Relaxed surfaces of Ba2WRe2O12 (P-1)

Miller indices refer to the conventional cell with roughly a = 17.1 Å, b = 5.6 Å, c = 13.9 Å, alpha = 90.0°, beta = 112.8°, gamma = 90.0°. A slab's termination, or an adsorbate's site, needn't be the most stable one. Unless it was free, the lattice is the bulk crystal's, which may come from another functional.

A (001) slab (8 Ba, 48 O, 8 Re and 4 W atoms), relaxed in r2SCAN:
68
Lattice="5.7189 0 0 0.1141 17.1335 0 0 0 29.5024" pbc="T T F"
O 0.869 6.493 7.848
O 2.344 10.683 8.383
Re 1.353 6.505 9.471
O 5.723 9.74 9.621
Re 1.32 10.877 9.721
O 0.686 12.464 9.749
O 2.233 5.047 9.798
O 2.378 7.867 9.763
O 3.612 12.995 10.094
O 5.23 -0.002 10.462
O 5.639 6.553 10.503
O 2.2 10.572 11.242
O 3.438 1.875 11.511
Ba 4.201 8.774 11.549
Ba 4.18 4.409 11.603
O 2.942 16.257 11.581
Re 4.104 0.283 11.695
Re 4.232 13.03 11.667
O 5.34 14.342 11.836
O 4.963 11.486 12.088
O 0.54 2.731 12.178
O 2.669 6.575 12.515
O 2.879 13.292 12.759
O 4.896 0.095 13.26
O 0.68 8.501 13.329
O 5.724 5.71 13.491
Ba 1.383 15.456 13.622
W 1.317 2.607 13.75
W 1.343 6.881 13.668
O 2.637 3.827 13.834
Ba 1.386 11.125 13.796
O 2.003 0.978 14.075
O 3.556 9.403 14.18
O 5.519 13.261 14.541
O 0.036 2.912 14.962
O 1.998 6.77 15.323
O 3.551 15.195 15.428
Ba 4.169 5.048 15.707
O 2.917 12.346 15.668
W 4.212 9.292 15.834
W 4.237 13.566 15.752
Ba 4.171 0.717 15.881
O 5.549 10.463 16.011
O 4.874 7.671 16.174
O 0.659 16.078 16.242
O 2.675 2.881 16.743
O 2.885 9.598 16.987
O 5.014 13.442 17.324
O 0.591 4.687 17.415
O 0.214 1.83 17.666
Re 1.322 3.143 17.835
Re 1.45 15.889 17.808
Ba 1.374 11.764 17.899
O 2.727 17.05 17.922
Ba 1.353 7.399 17.953
O 2.116 14.298 17.991
O 3.354 5.601 18.26
O 5.634 9.62 19
O 0.324 16.175 19.04
O 1.942 3.178 19.408
O 3.176 8.306 19.739
O 3.321 11.126 19.705
O 4.868 3.709 19.753
Re 4.234 5.296 19.782
O 5.55 6.433 19.881
Re 4.202 9.668 20.032
O 3.21 5.49 21.119
O 4.685 9.68 21.654

A (10-1) slab (8 Ba, 48 O, 8 Re and 4 W atoms), relaxed in r2SCAN:
68
Lattice="5.7189 0 0 0.1691 17.2421 0 0 0 27.5737" pbc="T T F"
O 3.815 4.02 7.856
O 4.816 7.63 7.998
O 5.186 1.631 8.142
O 3.637 15.711 8.234
O 3.071 9.811 8.294
O 5.103 13.224 8.311
Re 4.36 2.898 9
Ba 1.429 0.012 9.106
Re 4.246 8.792 9.101
Ba 1.518 11.708 9.138
W 4.402 14.517 9.288
O 5.585 9.798 9.631
O 2.952 2.22 9.83
O 5.463 3.674 10.079
O 5.771 15.301 10.17
O 3.1 13.786 10.294
O 3.52 8.005 10.437
O 5.582 0.965 11.103
O 3.266 11.017 11.148
O 3.141 5.056 11.247
O 3.123 16.742 11.21
O 5.664 6.368 11.304
O 5.749 12.456 11.339
W 4.291 0.271 12.143
Ba 1.478 3.135 12.124
Re 4.376 5.766 12.234
Re 4.424 11.714 12.215
Ba 1.566 14.69 12.419
O 3.609 1.607 13.121
O 5.209 16.288 13.147
O 5.034 4.468 13.229
O 5.055 10.483 13.241
O 3.649 12.914 13.178
O 3.687 6.975 13.265
O 0.744 1.627 14.345
O 0.892 12.854 14.333
O 2.261 16.362 14.309
O 0.738 7.049 14.427
O 2.298 10.423 14.396
O 2.169 4.488 14.453
Ba 4.381 8.647 15.155
Re 1.402 0.329 15.34
Ba 4.3 2.96 15.45
W 1.487 5.824 15.431
Re 1.524 11.623 15.359
O 0.198 10.881 16.235
O 2.637 1.039 16.327
O 0.283 16.969 16.27
O 2.824 6.595 16.363
O 2.681 12.32 16.426
O 0.197 5.13 16.471
O 2.428 15.333 17.137
O 2.847 9.551 17.28
O 0.176 8.036 17.404
O 0.315 2.421 17.494
O 2.826 3.875 17.744
O 0.362 13.54 17.942
W 1.545 8.82 18.286
Ba 4.429 11.629 18.436
Ba 4.349 6.083 18.467
Re 1.701 14.546 18.473
Re 1.418 3.197 18.574
O 2.31 7.626 19.34
O 0.844 10.113 19.263
O 2.876 13.526 19.28
O 0.593 4.464 19.431
O 1.131 15.707 19.576
O 1.963 2.075 19.718

A (31-1) slab (24 Ba, 144 O, 24 Re and 12 W atoms), relaxed in r2SCAN with the first 90 atoms held:
204
Lattice="14.8508 0 0 2.0442 20.6841 0 0 0 29.7473" pbc="T T F"
O 9.115 9.226 12.317
O 14.006 20.268 12.315
Ba 6.263 4.244 12.363
O 4.559 14.188 12.441
O 1.681 8.927 12.472
O 11.982 14.104 12.453
O 6.714 20.499 12.453
Re 9.921 2.074 12.623
Re 2.506 2.29 12.723
O 8.891 3.452 12.726
O 1.497 3.694 12.683
Re 13.529 0.021 13.041
O 11.506 2.509 13.016
W 6.255 0.259 13.063
O 16.531 19.251 13.128
O 9.313 19.459 13.13
O 1.495 14.03 13.204
O 4.084 2.788 13.333
O 5.937 8.772 13.276
O 8.743 14.227 13.306
Ba 11.913 18.783 13.33
O 13.575 9.051 13.386
O 4.581 5.989 13.729
Ba 15.72 16.771 13.677
O 9.397 0.854 13.775
O 1.869 1.136 13.793
O 12.35 6.361 13.814
O 14.117 12.286 13.818
O 6.665 12.387 13.932
Ba 8.176 17.01 13.861
O 10.864 16.287 13.969
Re 4.564 14.75 14.069
W 11.928 14.857 14.071
O 9.346 11.6 14.242
O 3.467 16.07 14.185
W 15.736 12.812 14.356
Re 8.249 12.919 14.359
O 1.949 11.382 14.459
O 6.148 15.282 14.495
O 13.27 0.624 14.613
O 8.9 5.849 14.635
Ba 4.637 10.659 14.567
O 13.546 15.383 14.609
O 6.187 0.996 14.698
O 1.372 6.131 14.652
Ba 11.943 10.898 14.75
O 14.089 18.618 15.041
O 6.685 4.197 15.094
Ba 0.9 8.886 15.098
O 4.07 13.443 15.122
O 11.318 13.64 15.223
O 6.876 18.897 15.151
O 3.5 8.21 15.297
O 11.133 8.418 15.3
O 14.113 4.476 15.411
W 4.514 6.726 15.364
Re 12.091 6.964 15.386
O 9.272 3.292 15.744
O 1.878 3.533 15.701
Re 8.263 4.695 15.705
Re 0.848 4.912 15.804
O 6.099 7.17 15.974
O 8.254 13.481 15.987
O 15.682 13.565 15.974
O 11.132 18.743 15.955
Ba 4.506 2.741 16.064
O 13.657 7.401 16.112
O 3.698 18.443 16.11
O 11.296 5.802 16.345
O 16.188 16.844 16.342
Ba 8.444 0.819 16.391
O 3.862 5.502 16.5
O 14.163 10.68 16.481
O 6.74 10.763 16.468
O 8.895 17.075 16.48
O 3.678 0.269 16.711
Re 14.146 19.333 16.65
O 11.072 0.027 16.754
Re 6.731 19.549 16.75
O 15.732 19.768 17.043
Re 2.903 17.28 17.069
W 10.48 17.519 17.091
O 3.676 10.605 17.232
O 3.861 15.826 17.155
O 11.494 16.034 17.157
O 8.118 5.347 17.303
O 10.924 10.802 17.333
O 0.905 5.626 17.413
Ba 14.094 15.359 17.357
O 8.309 20.047 17.361
O 10.06 0.676 5.24
Re 10.125 1.014 6.907
O 9.312 2.487 7.301
O 11.752 0.992 7.516
O 4.279 4.448 7.836
O 11.344 20.482 7.871
O 2.298 17.336 8.39
O 9.864 17.422 8.66
O 4.796 1.822 9.047
O 6.425 17.572 9.216
W 4.768 3.629 9.267
O 14.072 17.279 9.284
Ba 7.564 1.51 9.357
Ba 13.52 19.89 9.639
O 6.504 3.894 9.653
O 2.523 9.639 9.802
O 10.135 9.868 9.773
O 4.459 15.618 9.816
O 7.192 14.964 9.942
O 11.992 15.371 9.901
O 8.612 19.709 9.923
Re 2.311 17.977 9.963
O 16.076 19.32 10.048
Ba 5.965 20.258 9.988
W 9.701 18.281 10.142
Re 6.036 16.222 10.215
O 3.898 18.575 10.3
W 13.554 16.026 10.411
O 14.706 14.634 10.451
O 6.66 9.281 10.585
O 3.908 4.243 10.734
O 13.985 9.599 10.653
Ba 2.466 13.98 10.731
Ba 9.7 14.512 10.718
O 11.328 18.862 10.668
O 9.887 1.422 10.989
Ba 13.582 12.235 11.14
O 1.888 16.716 11.114
O 2.599 1.565 11.151
O 4.404 7.698 11.155
O 1.216 11.733 11.27
O 8.968 11.911 11.265
O 9.107 17.047 11.325
O 11.911 7.925 11.377
W 2.296 10.247 11.396
Re 9.878 10.419 11.362
O 6.98 6.692 11.642
O 14.538 6.975 11.581
Re 6.012 8.129 11.659
Re 13.507 8.351 11.764
O 6.927 1.477 11.934
Ba 2.329 6.22 11.937
O 6.096 16.721 11.867
O 3.838 10.874 12.012
O 13.471 16.824 12.02
O 14.31 1.176 12.061
O 11.453 10.869 12.061
O 6.729 2.624 17.554
O 1.487 8.7 17.835
Ba 3.05 13.219 17.811
Ba 10.362 13.563 17.817
O 13.643 18.13 17.845
O 6.099 18.383 17.814
O 12.978 12.946 17.958
O 8.858 8.946 18.068
Re 6.757 11.324 18.104
W 14.086 11.514 18.066
O 5.641 12.63 18.303
O 11.528 8.198 18.385
W 3.098 9.315 18.36
Ba 6.788 7.304 18.476
O 4.188 7.876 18.539
Re 10.44 9.538 18.452
O 8.341 11.891 18.521
O 15.681 12.101 18.538
O 3.581 2.758 18.631
O 2.65 17.88 18.641
O 14.046 3.188 18.694
O 10.449 18.244 18.732
Ba 14.069 7.669 18.764
O 8.77 0.807 19.096
Ba 3.224 5.362 19.068
O 6.316 10.018 19.142
W 6.749 3.303 19.227
O 13.528 10.304 19.218
O 5.849 4.889 19.314
O 16.266 15.147 19.326
O 1.48 1.136 19.612
O 4.049 0.061 19.696
O 9.607 15.333 19.699
Re 3.113 1.534 19.842
O 8.401 3.476 19.756
O 2.905 10.041 19.909
O 10.932 2.658 20.038
O 10.412 10.162 20.032
O 13.611 15.474 20.093
Ba 8.576 20.171 20.061
Re 14.374 3.982 20.166
O 13.605 5.563 20.163
O 6.023 2.067 20.26
O 1.254 4.268 20.309
Re 9.8 1.449 20.412
Ba 12.874 18.249 20.391
Re 15.255 15.532 20.702
O 10.754 0.025 20.809
O 8.283 17.595 20.886
Re 9.417 16.308 21.131
O 15.428 17.173 21.207
O 3.27 2.181 21.409
O 13.821 3.052 21.48
O 10.95 16.999 21.604
O 8.881 1.717 21.83
O 15.504 14.459 21.995
O 8.854 15.321 22.39

A (100) slab (8 Ba, 48 O, 8 Re and 4 W atoms), relaxed in r2SCAN:
68
Lattice="5.7189 0 0 -0.0549 13.7283 0 0 0 30.3049" pbc="T T F"
O 2.548 6.523 7.956
Ba 1.241 2.065 8.175
O 0.621 4.486 8.222
O 5.184 13.605 8.196
O 3.531 11.428 8.758
O 3.493 3.206 8.871
Re 1.356 5.898 8.994
O 0.599 10.846 9.178
O 0.176 7.095 9.264
Re 4.114 12.897 9.36
O 2.779 0.23 9.533
O 5.507 1.86 10.363
O 2.267 8.942 10.385
W 4.168 3.067 10.509
O 2.078 5.391 10.513
Re 1.216 10.247 10.657
O 4.853 12.683 10.937
O 4.901 4.521 11.16
O 2.091 11.56 11.484
O 2.859 2.515 11.616
O 5.625 9.755 11.695
Ba 1.315 0.393 12.045
Ba 1.314 4.536 12.836
Ba 4.075 11.207 13.301
O 5.485 2.236 13.418
O 2.294 9.154 13.485
O 3.509 0.132 13.721
O 0.588 6.961 13.882
O 0.568 12.667 14.239
O 3.374 5.913 14.254
W 4.148 1.639 14.437
O 2.819 2.814 14.607
Re 1.183 8.424 14.577
O 5.572 9.511 14.898
O 5.528 4.489 15.407
Re 4.198 5.577 15.728
O 2.562 11.186 15.697
W 1.233 12.361 15.868
O 4.813 1.333 16.066
O 2.007 8.087 16.051
O 4.792 7.039 16.423
O 1.926 0.139 16.584
O 3.086 4.846 16.82
O 5.615 11.764 16.887
Ba 1.305 2.793 17.004
Ba 4.067 9.464 17.469
Ba 4.066 13.607 18.259
O 5.475 4.245 18.609
O 2.522 11.485 18.689
O 3.29 2.44 18.821
O 0.479 9.479 19.145
O 0.528 1.318 19.368
Re 4.165 3.753 19.648
O 3.303 8.61 19.792
W 1.213 10.933 19.796
O 3.114 5.058 19.92
O 5.592 12.14 19.942
O 2.657 0.042 20.772
Re 1.267 1.103 20.945
O 5.204 6.906 21.04
O 4.782 3.154 21.127
Re 4.025 8.102 21.311
O 1.887 10.794 21.433
O 1.85 2.572 21.547
O 0.197 0.396 22.109
O 4.759 9.514 22.083
Ba 4.14 11.935 22.13
O 2.833 7.478 22.349

A (31-1) slab (24 Ba, 144 O, 24 Re and 12 W atoms), relaxed in r2SCAN with the first 112 atoms held:
204
Lattice="14.8508 0 0 2.0442 20.6841 0 0 0 31.0673" pbc="T T F"
O 14.089 18.618 12.334
O 6.685 4.197 12.387
Ba 0.9 8.886 12.39
O 4.07 13.443 12.414
O 6.876 18.897 12.444
O 11.318 13.64 12.516
O 3.5 8.21 12.59
O 11.133 8.418 12.592
O 14.113 4.476 12.704
W 4.514 6.726 12.657
Re 12.091 6.964 12.679
O 9.272 3.292 13.037
O 1.878 3.533 12.994
Re 8.263 4.695 12.997
Re 0.848 4.912 13.097
O 11.132 18.743 13.247
O 6.099 7.17 13.267
O 8.254 13.481 13.279
O 15.682 13.565 13.267
Ba 4.506 2.741 13.357
O 13.657 7.401 13.405
O 3.698 18.443 13.403
O 11.296 5.802 13.637
O 16.188 16.844 13.635
Ba 8.444 0.819 13.683
O 3.862 5.502 13.793
O 14.163 10.68 13.773
O 6.74 10.763 13.761
O 8.895 17.075 13.773
Re 14.146 19.333 13.943
O 11.072 0.027 14.046
O 3.678 0.269 14.003
Re 6.731 19.549 14.043
O 15.732 19.768 14.336
O 3.861 15.826 14.448
O 11.494 16.034 14.45
Re 2.903 17.28 14.361
W 10.48 17.519 14.383
O 3.676 10.605 14.524
O 8.118 5.347 14.596
O 10.924 10.802 14.626
Ba 14.094 15.359 14.65
O 0.905 5.626 14.706
O 8.309 20.047 14.653
O 6.763 2.564 15.049
Ba 3.051 13.346 14.997
O 14.531 2.936 15.134
O 1.448 8.862 15.138
O 13.622 18.113 15.095
O 6.095 18.395 15.113
Ba 10.357 13.585 15.181
O 8.846 8.962 15.253
O 13.045 12.862 15.289
Re 6.746 11.325 15.389
W 14.109 11.433 15.391
O 5.648 12.645 15.505
O 11.527 8.175 15.562
W 3.066 9.387 15.677
Re 10.43 9.495 15.679
O 4.13 7.957 15.779
O 8.329 11.857 15.815
Ba 6.818 7.234 15.887
O 15.728 11.958 15.929
O 2.644 17.883 15.933
O 11.081 2.424 15.955
O 3.553 2.706 15.972
O 10.413 18.256 16.018
Ba 14.125 7.473 16.07
O 8.866 0.773 16.414
Ba 3.081 5.461 16.418
O 6.251 10.018 16.442
O 16.27 15.194 16.362
O 13.499 10.215 16.543
O 9.057 15.473 16.471
O 5.682 4.785 16.617
O 13.314 4.994 16.62
O 1.444 1.051 16.731
W 6.695 3.301 16.684
Re 14.272 3.54 16.706
O 4.059 0.108 17.021
Re 10.444 1.27 17.025
Re 3.029 1.487 17.124
O 13.497 20.551 17.064
O 8.28 3.745 17.294
O 3.012 10.14 17.294
O 10.436 10.056 17.307
O 13.313 15.318 17.275
O 0.988 3.976 17.432
O 5.879 15.018 17.43
Ba 8.731 20 17.384
O 13.477 2.377 17.665
O 3.518 13.419 17.662
Ba 12.67 18.079 17.711
O 6.043 2.077 17.82
O 1.493 7.255 17.801
O 8.921 7.339 17.788
O 11.076 13.65 17.8
Re 16.327 15.908 17.97
O 7.904 17.528 18.031
Re 8.912 16.124 18.07
O 15.298 17.286 18.074
Re 5.084 13.855 18.389
W 12.661 14.094 18.411
O 3.062 16.343 18.363
O 6.042 12.401 18.475
O 13.675 12.61 18.477
O 10.299 1.922 18.623
O 5.857 7.18 18.552
O 3.087 2.201 18.733
O 13.105 7.377 18.653
Ba 1.424 11.934 18.677
O 10.491 16.622 18.681
O 14.562 18.759 6.773
O 4.342 8.994 7.439
O 9.548 1.539 8.301
O 5.249 6.515 8.366
Re 14.54 18.774 8.475
Re 4.42 7.993 8.814
O 13.614 17.436 9.14
O 16.127 18.576 9.147
O 13.743 20.177 9.101
O 2.811 7.728 9.357
O 6.614 1.747 9.508
Ba 6.357 4.436 9.618
O 4.583 14.104 9.725
Re 9.734 2.167 9.874
O 12.084 14.207 9.861
O 8.792 3.634 10.038
O 4.474 0.039 10.114
O 11.367 2.568 10.089
O 5.279 8.874 10.067
O 9.154 19.505 10.374
W 6.117 0.363 10.516
O 1.373 13.89 10.513
O 8.654 14.289 10.617
Ba 11.748 18.942 10.663
Ba 15.699 16.516 10.955
O 9.291 0.909 11.059
O 4.717 5.921 11.091
O 12.348 6.417 11.088
O 6.631 12.405 11.223
O 10.808 16.399 11.234
Ba 8.205 17.011 11.23
O 14.147 12.018 11.252
Re 4.545 14.72 11.307
O 9.329 11.656 11.394
W 11.89 14.95 11.399
O 3.414 16.027 11.363
Re 8.218 12.962 11.63
W 15.727 12.689 11.698
O 6.112 15.357 11.689
O 2.017 11.286 11.789
O 8.887 5.87 11.934
Ba 4.658 10.631 11.925
O 1.347 6.152 11.987
Ba 11.863 11.108 12.037
O 13.505 15.504 11.966
O 6.155 0.992 12.218
O 11.02 19.828 18.85
Ba 5.312 9.712 19.031
O 3.67 5.316 19.102
Ba 12.517 10.188 19.143
O 15.829 14.667 19.08
O 8.288 14.95 19.133
O 15.158 9.534 19.278
O 11.063 5.462 19.378
Re 8.958 7.857 19.437
W 1.448 8.13 19.369
O 13.762 4.793 19.704
W 5.286 5.87 19.669
O 7.846 9.164 19.674
Ba 8.971 3.808 19.837
O 6.368 4.421 19.833
Re 12.631 6.099 19.761
O 10.545 8.415 19.845
O 3.028 8.802 19.815
O 4.827 14.402 19.98
O 12.459 14.899 19.976
O 7.884 19.911 20.008
Ba 1.476 4.304 20.112
Ba 5.428 1.878 20.404
O 8.522 6.53 20.451
O 0.951 6.93 20.554
W 11.058 20.457 20.551
O 8.021 1.315 20.693
O 10.657 0.096 20.953
O 11.897 11.946 21
O 8.383 17.186 21.03
O 5.808 18.252 20.978
O 5.092 6.613 21.207
Re 7.441 18.653 21.194
O 12.593 6.716 21.343
Ba 10.818 16.384 21.449
O 10.561 19.072 21.559
O 14.364 13.092 21.71
O 1.049 2.243 21.92
O 3.561 3.384 21.927
O 3.432 0.642 21.967
Re 12.756 12.827 22.253
Re 2.635 2.045 22.592
O 11.927 14.305 22.701
O 7.627 19.28 22.766
O 12.834 11.826 23.628
O 2.614 2.06 24.294

A (210) slab (24 Ba, 144 O, 24 Re and 12 W atoms), relaxed in r2SCAN with the first 130 atoms held:
204
Lattice="13.7284 0 0 -6.6819 19.554 0 0 0 33.189" pbc="T T F"
O -2.517 14.966 12.171
O 0.155 16.08 12.226
O 6.589 5.471 12.348
O 9.716 9.962 12.346
O -4.265 18.976 12.508
O 9.945 1.858 12.597
O 5.052 0.47 12.652
W 1.608 13.065 12.744
O 1.336 19.134 12.706
Ba 5.019 3.336 12.782
Re 10.212 8.346 12.77
O -0.231 1.48 12.872
O 2.36 2.525 13.072
O 2.203 11.45 13.215
O 4.854 15.612 13.283
O 0.304 6.519 13.381
O 5.579 7.889 13.409
O 11.45 5.479 13.498
O 3.501 5.552 13.504
O 8.907 7.503 13.47
Ba 0.425 9.34 13.573
Re 5.571 14.072 13.553
W -2.87 19.109 13.566
O -2.175 8.488 13.933
O 7.14 2.008 13.966
O -2.325 17.448 13.99
O 6.961 11.291 14.148
O -4.207 12.532 14.141
Re 7.777 0.428 14.23
Ba 4.472 10.148 14.174
O 1.272 13.977 14.241
O -0.999 11.585 14.34
Re -0.822 5.58 14.35
O 4.48 13.03 14.44
O 7.041 14.271 14.433
Ba -4.199 15.414 14.407
O -0.185 4 14.614
O 2.598 8.114 14.591
O 2.448 17.075 14.647
W 3.144 6.453 15.014
Re 8.43 11.491 15.028
Ba -0.152 16.222 15.007
O 3.454 0.456 15.077
O 9.233 0.529 15.082
O 5.094 18.059 15.11
O -5.306 17.673 15.172
O -0.031 19.043 15.2
O 9.148 9.951 15.298
O -1.93 14.112 15.366
O 4.595 3.483 15.509
O 7.186 4.528 15.709
Ba 1.936 2.673 15.799
W -1.335 12.497 15.837
Re 3.789 17.217 15.81
O 1.903 5.538 15.929
O -1.063 6.429 15.875
O 10.739 4.15 15.984
O 4.538 6.586 16.072
O 0.366 0.537 16.232
O 4.286 15.6 16.234
O 0.118 9.483 16.354
O 2.79 10.597 16.41
Re 5.997 3.669 16.563
Ba -2.508 8.733 16.609
O 5.881 9.971 16.63
O 8.098 12.205 16.559
Ba 2.758 13.443 16.58
Re -5.747 18.506 16.626
O -2.54 11.579 16.779
O 0.132 12.693 16.835
O 6.566 2.085 16.957
O 9.693 6.576 16.955
O -4.288 15.589 17.117
O 3.24 18.026 17.205
O 1.313 15.747 17.314
O -1.653 16.638 17.261
Re 10.189 4.959 17.379
W 1.585 9.679 17.352
Ba -1.686 19.503 17.39
O 6.793 17.648 17.48
O -4.345 18.693 17.68
O 2.18 8.063 17.823
O 4.831 12.225 17.891
O 0.281 3.133 17.989
O 5.556 4.502 18.017
O 11.427 2.092 18.107
O 3.478 2.166 18.112
O 8.884 4.116 18.079
Ba 0.402 5.954 18.182
Re 5.549 10.685 18.161
W -2.893 15.722 18.175
O 11.53 5.101 18.542
O -2.347 14.061 18.598
O 0.435 18.175 18.575
O 9.498 9.145 18.749
Ba 4.449 6.762 18.782
O 6.938 7.905 18.756
O 1.249 10.591 18.849
Re 1.072 16.596 18.839
O -1.021 8.198 18.948
Re 12.884 2.194 18.959
O 4.458 9.644 19.049
O 7.018 10.885 19.041
Ba 9.506 12.027 19.015
O -0.208 0.614 19.223
O 2.575 4.728 19.199
O 2.425 13.688 19.256
W 3.121 3.067 19.623
Re 8.407 8.104 19.636
Ba -0.175 12.835 19.616
O 5.071 14.673 19.719
O -3.251 16.624 19.685
O 2.528 16.697 19.691
O 8.399 14.287 19.78
O -0.054 15.657 19.808
O 9.125 6.564 19.907
O -1.953 10.726 19.974
O 4.572 0.097 20.117
O 7.163 1.142 20.317
W -1.358 9.11 20.445
Re 3.767 13.83 20.419
Ba -4.768 18.84 20.407
O 1.88 2.151 20.537
O 12.643 3.042 20.483
O 10.716 0.764 20.592
O 4.515 3.2 20.681
O 4.263 12.213 20.843
O 7.39 16.704 20.841
O 0.096 6.096 20.963
O 2.767 7.21 21.018
O 4.513 3.501 7.853
O 0.927 10.043 8.757
O 4.032 0.949 9.219
W 4.361 2.725 9.381
O 0.077 7.466 9.526
O -4.399 15.985 9.481
O 6.935 14.58 9.567
O -0.936 15.03 9.797
Ba -4.225 18.594 9.961
O 9.02 0.752 10.142
Re 0.465 9.057 10.061
O 5.918 2.672 10.275
O 11.675 1.706 10.398
Re 8.418 14.791 10.371
Ba 6.487 0.133 10.459
O 3.277 3.642 10.508
O -4.445 13.287 10.455
O 1.334 1.365 10.582
O -1.887 17.58 10.725
O 4.551 6.856 10.972
O -0.817 9.787 11.006
O 7.139 7.918 11.051
Re 10.395 0.933 11.223
Ba 2.049 5.917 11.151
O 1.781 8.801 11.194
W -1.327 15.914 11.222
O 10.753 7.547 11.369
O 0.388 3.863 11.543
O 4.214 18.873 11.677
O 0.112 12.829 11.83
O 2.778 14.011 11.811
Re 5.989 7.037 11.943
Ba -2.418 12.207 11.871
Re 0.97 2.295 11.997
O 8.131 15.442 11.956
Ba 2.814 16.655 12.048
O 5.929 13.319 12.069
Ba 11.164 5.521 21.141
O 8.05 8.857 21.12
Re 5.962 0.326 21.192
O 5.848 6.734 21.233
Re 7.99 15.139 21.246
Ba 2.669 9.969 21.318
O -2.528 8.165 21.378
O 0.138 9.347 21.359
O 9.765 3.303 21.512
O -0.138 18.312 21.646
O 3.225 14.629 21.82
Re 10.266 1.689 21.966
W 1.577 6.262 21.967
O -1.531 13.375 21.995
Ba -1.799 16.259 22.038
O 6.84 14.258 22.138
O 1.067 12.389 22.183
O -4.3 15.32 22.217
O 2.137 4.596 22.464
O 5.598 1.257 22.607
Ba 0.445 2.489 22.73
O 4.696 8.889 22.734
O -3.027 18.534 22.681
O 8.985 0.916 22.791
Re 5.561 7.385 22.818
O -5.667 19.504 22.914
O 11.64 1.87 23.047
Re -0.215 13.119 23.128
Ba 4.476 3.581 23.228
O 1.186 7.146 23.392
O 7.044 7.596 23.622
O 4.649 6.19 23.708
O 0.173 14.71 23.663
W -4.111 19.451 23.808
O 2.9 1.673 23.97
O -0.676 12.132 24.432
O -4.263 18.675 25.336
